Relaxed structures from a DFT study of NH3 adsorbed on Ru(0001) precovered with 1.3 dmpd per nm²

They can include metastable forms and reference structures, such as a clean host or a free molecule. Learned potentials proposed many of the starting structures, and made any amorphous part.

A slab (C14H25NRu100), relaxed in rev-vdW-DF2 with the first 50 atoms held:
140
Lattice="13.5531 0 0 -6.7765 11.7373 0 0 0 25" pbc="T T F"
Ru 0 1.565 6
Ru 2.711 1.565 6
Ru 5.421 1.565 6
Ru 8.132 1.565 6
Ru 10.842 1.565 6
Ru -1.355 3.912 6
Ru 1.355 3.912 6
Ru 4.066 3.912 6
Ru 6.777 3.912 6
Ru 9.487 3.912 6
Ru -2.711 6.26 6
Ru 0 6.26 6
Ru 2.711 6.26 6
Ru 5.421 6.26 6
Ru 8.132 6.26 6
Ru -4.066 8.607 6
Ru -1.355 8.607 6
Ru 1.355 8.607 6
Ru 4.066 8.607 6
Ru 6.776 8.607 6
Ru -5.421 10.955 6
Ru -2.711 10.955 6
Ru 0 10.955 6
Ru 2.711 10.955 6
Ru 5.421 10.955 6
Ru 1.355 0.782 8.138
Ru 4.066 0.782 8.138
Ru 6.777 0.782 8.138
Ru 9.487 0.782 8.138
Ru 12.198 0.782 8.138
Ru 0 3.13 8.138
Ru 2.711 3.13 8.138
Ru 5.421 3.13 8.138
Ru 8.132 3.13 8.138
Ru 10.843 3.13 8.138
Ru -1.355 5.477 8.138
Ru 1.355 5.477 8.138
Ru 4.066 5.477 8.138
Ru 6.777 5.477 8.138
Ru 9.487 5.477 8.138
Ru -2.711 7.825 8.138
Ru 0 7.825 8.138
Ru 2.711 7.825 8.138
Ru 5.421 7.825 8.138
Ru 8.132 7.825 8.138
Ru -4.066 10.172 8.138
Ru -1.355 10.172 8.138
Ru 1.355 10.172 8.138
Ru 4.066 10.172 8.138
Ru 6.777 10.172 8.138
Ru -0.009 1.565 10.245
Ru -0.006 6.255 10.225
Ru 4.069 8.602 10.248
Ru -2.704 10.945 10.232
Ru 2.721 1.56 10.264
Ru 5.418 1.566 10.269
Ru 8.136 1.567 10.268
Ru 10.841 1.567 10.28
Ru -1.363 3.923 10.292
Ru 1.36 3.904 10.292
Ru 4.066 3.919 10.275
Ru 6.779 3.911 10.282
Ru 9.477 3.916 10.269
Ru -2.702 6.257 10.268
Ru 2.713 6.275 10.28
Ru 5.421 6.267 10.277
Ru 8.133 6.263 10.271
Ru -4.072 8.601 10.279
Ru -1.347 8.609 10.277
Ru 1.351 8.599 10.265
Ru 6.778 8.609 10.276
Ru -5.418 10.964 10.28
Ru -0.005 10.956 10.273
Ru 2.71 10.954 10.284
Ru 5.422 10.965 10.281
Ru 6.815 0.799 12.331
Ru 9.479 0.763 12.325
Ru -0.011 3.145 12.348
Ru 8.102 3.126 12.327
Ru 2.737 3.167 12.346
Ru 5.448 3.153 12.331
Ru 4.081 5.432 12.333
Ru -1.368 5.495 12.347
Ru 1.372 5.46 12.338
Ru 6.782 5.478 12.335
Ru 9.471 5.51 12.324
Ru -2.734 7.811 12.322
Ru 8.136 7.825 12.336
Ru -4.07 10.145 12.347
Ru 6.805 10.149 12.32
Ru -1.343 10.186 12.336
Ru 1.333 10.214 12.344
Ru 4.097 0.79 12.416
Ru 12.164 0.757 12.355
Ru 10.799 3.158 12.376
Ru -0.027 7.836 12.431
Ru 5.466 7.812 12.365
Ru 4.088 10.201 12.364
Ru 1.323 0.781 12.465
Ru 2.755 7.821 12.474
C 0.01 1.616 14.077
C 0.176 6.415 14.12
C 4.078 8.639 14.095
C -2.872 11.146 14.141
H 0.056 2.749 14.301
H 1.086 5.737 14.264
H 4.039 9.755 14.347
H -3.783 10.477 14.288
C 2.461 1.469 14.352
H 5.069 8.237 14.445
C 1.637 8.461 14.38
C 3.761 0.813 14.528
H 12.587 1.207 14.451
H 2.504 2.583 14.489
C 0.334 7.807 14.546
H 1.596 9.569 14.527
C 1.165 0.859 14.58
N 10.635 3.194 14.587
H -0.707 5.899 14.557
C 2.937 7.853 14.586
H -1.994 10.635 14.575
H 10.003 3.962 14.839
H 10.22 2.316 14.915
H 11.534 3.342 15.058
H 4.053 6.1 15.183
H 6.867 10.832 15.219
H 5.778 1.039 15.279
H 4.818 2.536 15.295
H -1.671 8.091 15.323
C 4.769 1.445 15.453
C 3.213 6.72 15.54
C -0.634 8.389 15.544
H -0.575 9.488 15.544
C -5.872 11.488 15.569
H 2.347 6.066 15.698
H -4.991 10.866 15.762
H 0.595 0.195 16.533
H 4.492 1.264 16.509
H 3.495 7.139 16.524
H -0.381 8.047 16.565

A slab (C14H25NRu100), relaxed in rev-vdW-DF2 with the first 50 atoms held:
140
Lattice="13.5531 0 0 -6.7765 11.7373 0 0 0 25" pbc="T T F"
Ru 0 1.565 6
Ru 2.711 1.565 6
Ru 5.421 1.565 6
Ru 8.132 1.565 6
Ru 10.842 1.565 6
Ru -1.355 3.912 6
Ru 1.355 3.912 6
Ru 4.066 3.912 6
Ru 6.777 3.912 6
Ru 9.487 3.912 6
Ru -2.711 6.26 6
Ru 0 6.26 6
Ru 2.711 6.26 6
Ru 5.421 6.26 6
Ru 8.132 6.26 6
Ru -4.066 8.607 6
Ru -1.355 8.607 6
Ru 1.355 8.607 6
Ru 4.066 8.607 6
Ru 6.776 8.607 6
Ru -5.421 10.955 6
Ru -2.711 10.955 6
Ru 0 10.955 6
Ru 2.711 10.955 6
Ru 5.421 10.955 6
Ru 1.355 0.782 8.138
Ru 4.066 0.782 8.138
Ru 6.777 0.782 8.138
Ru 9.487 0.782 8.138
Ru 12.198 0.782 8.138
Ru 0 3.13 8.138
Ru 2.711 3.13 8.138
Ru 5.421 3.13 8.138
Ru 8.132 3.13 8.138
Ru 10.843 3.13 8.138
Ru -1.355 5.477 8.138
Ru 1.355 5.477 8.138
Ru 4.066 5.477 8.138
Ru 6.777 5.477 8.138
Ru 9.487 5.477 8.138
Ru -2.711 7.825 8.138
Ru 0 7.825 8.138
Ru 2.711 7.825 8.138
Ru 5.421 7.825 8.138
Ru 8.132 7.825 8.138
Ru -4.066 10.172 8.138
Ru -1.355 10.172 8.138
Ru 1.355 10.172 8.138
Ru 4.066 10.172 8.138
Ru 6.777 10.172 8.138
Ru 2.717 6.257 10.246
Ru 2.715 10.962 10.229
Ru -0.003 1.567 10.273
Ru 2.718 1.558 10.253
Ru 5.418 1.564 10.289
Ru 8.136 1.56 10.268
Ru 10.839 1.565 10.288
Ru -1.359 3.91 10.278
Ru 1.355 3.91 10.276
Ru 4.074 3.914 10.277
Ru 6.778 3.907 10.276
Ru 9.485 3.913 10.275
Ru -2.71 6.253 10.271
Ru -0.002 6.258 10.283
Ru 5.415 6.252 10.274
Ru 8.136 6.256 10.284
Ru -4.065 8.602 10.27
Ru -1.365 8.609 10.266
Ru 1.361 8.616 10.264
Ru 4.056 8.598 10.274
Ru 6.771 8.599 10.275
Ru 0.002 10.944 10.274
Ru -5.426 10.956 10.266
Ru -2.718 10.956 10.28
Ru 5.43 10.959 10.276
Ru 6.748 0.787 12.331
Ru 12.182 0.77 12.319
Ru 2.716 3.116 12.344
Ru 5.441 3.13 12.339
Ru 8.105 3.127 12.327
Ru -1.346 5.491 12.326
Ru 6.779 5.474 12.337
Ru 9.479 5.489 12.331
Ru -2.673 7.793 12.337
Ru -0.05 7.828 12.342
Ru 5.442 7.807 12.324
Ru 6.742 10.143 12.343
Ru -1.354 10.162 12.324
Ru 4.093 10.171 12.339
Ru 1.307 0.801 12.443
Ru 4.122 0.776 12.351
Ru 9.472 0.786 12.352
Ru 10.83 3.13 12.386
Ru 0.012 3.161 12.35
Ru 4.105 5.439 12.362
Ru 1.334 5.473 12.355
Ru 8.125 7.784 12.352
Ru -4.063 10.13 12.417
Ru 1.338 10.187 12.432
Ru 2.743 7.788 12.473
C 1.445 2.32 14.131
C 2.681 6.234 14.097
C -5.377 9.554 14.148
C 2.685 10.737 14.113
H 2.457 2.803 14.348
H 1.683 5.726 14.338
H 7.147 10.018 14.293
H 3.731 10.292 14.259
C 2.5 0.084 14.355
C 1.636 8.45 14.38
H 9.467 0.024 14.548
H 3.488 0.589 14.508
H 0.648 2.979 14.547
H 3.512 5.568 14.454
H 0.651 7.942 14.534
C 1.563 9.906 14.548
C -4.23 10.37 14.538
C 1.334 0.919 14.564
N 10.769 3.23 14.596
C 2.805 7.616 14.583
H 8.161 8.536 14.59
H 9.82 3.01 14.916
H 11.001 4.186 14.887
H 11.431 2.578 15.028
H 12.783 0.717 15.07
H 4.881 7.503 15.172
H -2.99 8.744 15.254
H 0.325 11.507 15.323
H -2.264 10.369 15.395
C 0.226 0.567 15.529
C 3.931 7.937 15.531
C -3.202 9.802 15.476
H -0.353 9.867 15.515
C 0.574 10.456 15.539
H 4.078 9.013 15.678
H -6.499 11.264 15.871
H 0.299 1.213 16.423
H 3.709 7.494 16.52
H -3.554 9.878 16.523
H 0.984 10.393 16.565

A slab (C14H25NRu100), relaxed in rev-vdW-DF2 with the first 50 atoms held:
140
Lattice="13.5531 0 0 -6.7765 11.7373 0 0 0 25" pbc="T T F"
Ru 0 1.565 6
Ru 2.711 1.565 6
Ru 5.421 1.565 6
Ru 8.132 1.565 6
Ru 10.842 1.565 6
Ru -1.355 3.912 6
Ru 1.355 3.912 6
Ru 4.066 3.912 6
Ru 6.777 3.912 6
Ru 9.487 3.912 6
Ru -2.711 6.26 6
Ru 0 6.26 6
Ru 2.711 6.26 6
Ru 5.421 6.26 6
Ru 8.132 6.26 6
Ru -4.066 8.607 6
Ru -1.355 8.607 6
Ru 1.355 8.607 6
Ru 4.066 8.607 6
Ru 6.776 8.607 6
Ru -5.421 10.955 6
Ru -2.711 10.955 6
Ru 0 10.955 6
Ru 2.711 10.955 6
Ru 5.421 10.955 6
Ru 1.355 0.782 8.138
Ru 4.066 0.782 8.138
Ru 6.777 0.782 8.138
Ru 9.487 0.782 8.138
Ru 12.198 0.782 8.138
Ru 0 3.13 8.138
Ru 2.711 3.13 8.138
Ru 5.421 3.13 8.138
Ru 8.132 3.13 8.138
Ru 10.843 3.13 8.138
Ru -1.355 5.477 8.138
Ru 1.355 5.477 8.138
Ru 4.066 5.477 8.138
Ru 6.777 5.477 8.138
Ru 9.487 5.477 8.138
Ru -2.711 7.825 8.138
Ru 0 7.825 8.138
Ru 2.711 7.825 8.138
Ru 5.421 7.825 8.138
Ru 8.132 7.825 8.138
Ru -4.066 10.172 8.138
Ru -1.355 10.172 8.138
Ru 1.355 10.172 8.138
Ru 4.066 10.172 8.138
Ru 6.777 10.172 8.138
Ru -0.01 1.564 10.243
Ru 2.718 6.259 10.247
Ru -2.706 10.944 10.235
Ru 2.714 10.962 10.227
Ru 2.72 1.556 10.261
Ru 5.416 1.563 10.271
Ru 8.142 1.559 10.269
Ru 10.835 1.565 10.293
Ru -1.361 3.917 10.277
Ru 1.351 3.906 10.294
Ru 4.068 3.912 10.278
Ru 6.777 3.911 10.276
Ru 9.48 3.921 10.268
Ru -2.71 6.258 10.267
Ru 0 6.264 10.283
Ru 5.417 6.256 10.276
Ru 8.135 6.264 10.278
Ru -4.069 8.598 10.279
Ru -1.355 8.609 10.278
Ru 1.363 8.618 10.266
Ru 4.054 8.598 10.282
Ru 6.775 8.608 10.276
Ru 0.001 10.948 10.267
Ru -5.419 10.959 10.283
Ru 5.429 10.959 10.279
Ru 6.784 0.805 12.315
Ru 9.468 0.786 12.347
Ru 2.728 3.119 12.336
Ru 5.45 3.146 12.327
Ru 8.1 3.124 12.323
Ru -1.343 5.501 12.325
Ru 6.783 5.473 12.335
Ru 9.471 5.509 12.326
Ru -2.705 7.791 12.34
Ru -0.044 7.831 12.342
Ru 5.468 7.833 12.33
Ru 8.132 7.824 12.34
Ru -4.061 10.146 12.35
Ru 6.77 10.125 12.327
Ru -1.354 10.163 12.332
Ru 4.099 10.172 12.341
Ru 4.101 0.786 12.424
Ru 12.178 0.768 12.351
Ru -0.016 3.171 12.355
Ru 10.794 3.159 12.375
Ru 4.103 5.438 12.366
Ru 1.339 5.45 12.357
Ru 1.34 10.198 12.444
Ru 1.319 0.779 12.463
Ru 2.74 7.782 12.474
C -0.04 1.615 14.064
C 2.708 6.206 14.094
C 2.689 10.699 14.132
C -2.893 11.183 14.174
C 2.398 1.478 14.339
H -0.015 2.738 14.314
H 1.718 5.69 14.343
H 3.737 10.251 14.261
H -3.8 10.509 14.3
H 12.531 1.187 14.419
H 3.545 5.539 14.444
C 1.653 8.405 14.379
C 3.711 0.852 14.53
H 2.421 2.598 14.46
H 0.672 7.888 14.527
C 1.11 0.857 14.575
N 10.684 3.309 14.585
C 2.828 7.584 14.584
C 1.571 9.859 14.556
H -2.021 10.682 14.627
H 2.696 11.714 14.582
H 9.788 3.756 14.812
H -2.114 3.904 14.944
H 10.716 2.396 15.05
H 4.911 7.504 15.163
H 6.819 10.827 15.214
H 5.711 1.203 15.287
H 4.66 2.63 15.304
H 0.397 11.453 15.421
C 4.68 1.538 15.46
C 3.953 7.91 15.531
H -0.35 9.831 15.54
C 0.601 10.384 15.58
C -5.923 11.488 15.565
H 4.079 8.986 15.698
H -5.04 10.868 15.759
H 0.542 0.194 16.529
H 4.413 1.338 16.516
H 3.742 7.444 16.512
H 1.014 10.256 16.598

A slab (C14H25NRu100), relaxed in rev-vdW-DF2 with the first 50 atoms held:
140
Lattice="13.5531 0 0 -6.7765 11.7373 0 0 0 25" pbc="T T F"
Ru 0 1.565 6
Ru 2.711 1.565 6
Ru 5.421 1.565 6
Ru 8.132 1.565 6
Ru 10.842 1.565 6
Ru -1.355 3.912 6
Ru 1.355 3.912 6
Ru 4.066 3.912 6
Ru 6.777 3.912 6
Ru 9.487 3.912 6
Ru -2.711 6.26 6
Ru 0 6.26 6
Ru 2.711 6.26 6
Ru 5.421 6.26 6
Ru 8.132 6.26 6
Ru -4.066 8.607 6
Ru -1.355 8.607 6
Ru 1.355 8.607 6
Ru 4.066 8.607 6
Ru 6.776 8.607 6
Ru -5.421 10.955 6
Ru -2.711 10.955 6
Ru 0 10.955 6
Ru 2.711 10.955 6
Ru 5.421 10.955 6
Ru 1.355 0.782 8.138
Ru 4.066 0.782 8.138
Ru 6.777 0.782 8.138
Ru 9.487 0.782 8.138
Ru 12.198 0.782 8.138
Ru 0 3.13 8.138
Ru 2.711 3.13 8.138
Ru 5.421 3.13 8.138
Ru 8.132 3.13 8.138
Ru 10.843 3.13 8.138
Ru -1.355 5.477 8.138
Ru 1.355 5.477 8.138
Ru 4.066 5.477 8.138
Ru 6.777 5.477 8.138
Ru 9.487 5.477 8.138
Ru -2.711 7.825 8.138
Ru 0 7.825 8.138
Ru 2.711 7.825 8.138
Ru 5.421 7.825 8.138
Ru 8.132 7.825 8.138
Ru -4.066 10.172 8.138
Ru -1.355 10.172 8.138
Ru 1.355 10.172 8.138
Ru 4.066 10.172 8.138
Ru 6.777 10.172 8.138
Ru 4.06 3.917 10.225
Ru 8.131 6.263 10.25
Ru 0.007 10.964 10.233
Ru -0.006 1.564 10.26
Ru 2.713 1.572 10.275
Ru 5.424 1.57 10.267
Ru 8.132 1.569 10.273
Ru 10.842 1.561 10.276
Ru -1.355 3.905 10.277
Ru 1.357 3.904 10.28
Ru 6.766 3.913 10.27
Ru 9.482 3.912 10.29
Ru -2.705 6.259 10.287
Ru 0.004 6.253 10.251
Ru 2.702 6.268 10.275
Ru 5.431 6.254 10.281
Ru -4.068 8.612 10.276
Ru -1.351 8.618 10.261
Ru 1.351 8.605 10.283
Ru 4.066 8.604 10.274
Ru 6.78 8.607 10.276
Ru -5.421 10.955 10.273
Ru -2.709 10.952 10.273
Ru 2.72 10.958 10.278
Ru 5.421 10.956 10.275
Ru 1.362 0.78 12.336
Ru 4.042 0.775 12.315
Ru 6.788 0.785 12.333
Ru 9.498 0.776 12.325
Ru 12.207 0.753 12.328
Ru 0.032 3.079 12.315
Ru 2.692 3.115 12.348
Ru 8.131 3.078 12.34
Ru 4.044 5.498 12.341
Ru -2.712 7.847 12.335
Ru 2.758 7.842 12.326
Ru 5.39 7.859 12.329
Ru -4.097 10.185 12.326
Ru 1.377 10.189 12.346
Ru 4.072 10.167 12.338
Ru 6.778 10.18 12.333
Ru 5.409 3.102 12.438
Ru 10.85 3.112 12.385
Ru -1.362 5.448 12.356
Ru 1.372 5.455 12.355
Ru 9.513 5.491 12.353
Ru 8.147 7.869 12.364
Ru -1.377 10.196 12.426
Ru 6.793 5.519 12.482
Ru 0.026 7.789 12.466
C 4.271 4.016 14.126
C -0.014 6.192 14.077
C 8.147 6.295 14.091
C -0.118 10.679 14.179
H 4.134 5.148 14.257
H -1.009 5.658 14.307
H 9.098 5.699 14.33
C -1.123 8.371 14.34
H 0.92 10.232 14.298
C 6.774 4.279 14.381
H 8.309 7.354 14.44
H 7.712 3.684 14.522
H 0.818 5.534 14.452
H -2.103 7.828 14.455
C -1.245 9.82 14.532
N 10.922 2.995 14.595
H 3.387 3.518 14.576
C 5.559 3.474 14.553
C 6.899 5.706 14.592
C 0.059 7.568 14.582
H -0.122 11.682 14.635
H 10.202 2.339 14.917
H 11.84 2.636 14.879
H 10.769 3.911 15.031
H 2.124 7.539 15.217
H 5.928 7.55 15.171
H -3.261 9.744 15.3
H -2.56 11.371 15.285
H 4.767 1.661 15.42
H 6.545 1.824 15.535
C 6.051 6.517 15.537
C -2.329 10.311 15.459
C 5.59 2.372 15.577
C 1.145 7.907 15.569
H 5.055 6.088 15.697
H 1.235 8.982 15.762
H 6.554 6.564 16.521
H 0.922 7.415 16.534
H -2.024 10.183 16.515
H 5.493 2.794 16.596
